Relaxed crystal structures

Co8Pt (I4/mmm), relaxed in r2SCAN:
{"group": "I4/mmm", "cell": {"a": 7.613, "c": 3.556}, "sites": [["Pt", "2a", 0, 0, 0], ["Co", "8h", 0.3279, 0.3279, 0], ["Co", "8i", 0.3381, 0, 0]]}

Co3Pt (I4/mmm), relaxed in r2SCAN:
{"group": "I4/mmm", "cell": {"a": 3.66, "c": 7.257}, "sites": [["Pt", "2a", 0, 0, 0], ["Co", "2b", 0, 0, 0.5], ["Co", "4d", 0, 0.5, 0.25]]}

Co2Pt (Immm), relaxed in r2SCAN:
{"group": "Immm", "cell": {"a": 2.642, "b": 7.951, "c": 3.575}, "sites": [["Pt", "2a", 0, 0, 0], ["Co", "4g", 0, 0.3245, 0]]}

Co2Pt (Cmcm), relaxed in r2SCAN:
{"group": "Cmcm", "cell": {"a": 3.667, "b": 10.852, "c": 3.774}, "sites": [["Pt", "4c", 0, 0.0872, 0.25], ["Co", "4c", 0, 0.4059, 0.25], ["Co", "4c", 0, 0.751, 0.25]]}
